Relaxed crystal structures

K3AsO3S (R3c), relaxed in r2SCAN:
{"group": "R3c", "cell": {"a": 9.484, "c": 13.236}, "sites": [["K", "18b", 0.0039, 0.3129, 0], ["As", "6a", 0, 0, 0.2838], ["O", "18b", 0.0095, 0.1737, 0.8247], ["S", "6a", 0, 0, 0.1172]]}

KHF2 (I4/mcm), relaxed in r2SCAN:
{"group": "I4/mcm", "cell": {"a": 5.614, "c": 6.727}, "sites": [["K", "4a", 0, 0, 0.25], ["H", "4d", 0, 0.5, 0], ["F", "8h", 0.1434, 0.6434, 0]]}

K2H2F3(HF2) (C2), relaxed in r2SCAN:
{"group": "C2", "cell": {"a": 7.684, "b": 7.66, "c": 8.696, "beta": 100.18}, "sites": [["K", "4c", 0.2915, 0.2487, 0.2046], ["K", "4c", 0.2915, 0.75, 0.2048], ["H", "2a", 0, 0.0005, 0], ["H", "2a", 0, 0.4995, 0], ["F", "2a", 0, 0.149, 0], ["F", "2a", 0, 0.8515, 0], ["F", "4c", 0.1488, 0.4994, 0.0026], ["F", "4c", 0.2505, 0.3649, 0.4995], ["F", "4c", 0.0447, 0.517, 0.3227], ["F", "4c", 0.4551, 0.5167, 0.6776], ["H", "4c", 0.1308, 0.4564, 0.4087], ["H", "4c", 0.3701, 0.4559, 0.591]]}

KHF2 (Cmc21), relaxed in r2SCAN:
{"group": "Cmc2_1", "cell": {"a": 7.99, "b": 10.212, "c": 5.281}, "sites": [["K", "8b", 0.2696, 0.1268, 0], ["H", "4a", 0, 0.1152, 0.4746], ["H", "4a", 0, 0.3601, 0.011], ["F", "8b", 0.1424, 0.1147, 0.4697], ["F", "4a", 0, 0.4399, 0.1651], ["F", "4a", 0, 0.2781, 0.8695]]}

KLiF2 (Pna21), relaxed in r2SCAN:
{"group": "Pna2_1", "cell": {"a": 5.243, "b": 8.387, "c": 5.089}, "sites": [["K", "4a", 0.5468, 0.1272, 0.45], ["Li", "4a", 0.0418, 0.1252, -0.0154], ["F", "4a", 0.0457, 0.0719, 0.341], ["F", "4a", 0.381, 0.1804, 0.9247]]}

KHF2 (Fmm2), relaxed in r2SCAN:
{"group": "Fmm2", "cell": {"a": 7.913, "b": 7.418, "c": 14.756}, "sites": [["K", "8b", 0.25, 0.25, 0.125], ["K", "8b", 0.25, 0.25, 0.3633], ["H", "4a", 0, 0, -0.0067], ["H", "4a", 0, 0, 0.2394], ["H", "4a", 0, 0, 0.4948], ["H", "4a", 0, 0, 0.7522], ["F", "8d", 0.1434, 0, -0.0065], ["F", "8d", 0.1441, 0, 0.2365], ["F", "4a", 0, 0, 0.4186], ["F", "4a", 0, 0, 0.5726], ["F", "8c", 0, 0.1527, 0.755]]}
